Relaxed crystal structures

Ag2HgTeBr2 (Cmc21), relaxed in r2SCAN+rVV10:
{"group": "Cmc2_1", "cell": {"a": 15.394, "b": 6.6, "c": 6.597}, "sites": [["Ag", "8b", 0.1685, 0.0978, 0], ["Hg", "4a", 0, 0.4848, 0.3989], ["Te", "4a", 0, 0.1809, 0.1306], ["Br", "8b", 0.1723, 0.2987, 0.6301]]}

Ag2HgTeBr2 (Cmc21), relaxed in r2SCAN:
{"group": "Cmc2_1", "cell": {"a": 14.95, "b": 7.005, "c": 7.017}, "sites": [["Ag", "8b", 0.1724, 0.1254, 0], ["Hg", "4a", 0, 0.5189, 0.8966], ["Te", "4a", 0, 0.786, 0.6255], ["Br", "8b", 0.1687, 0.2496, 0.6245]]}
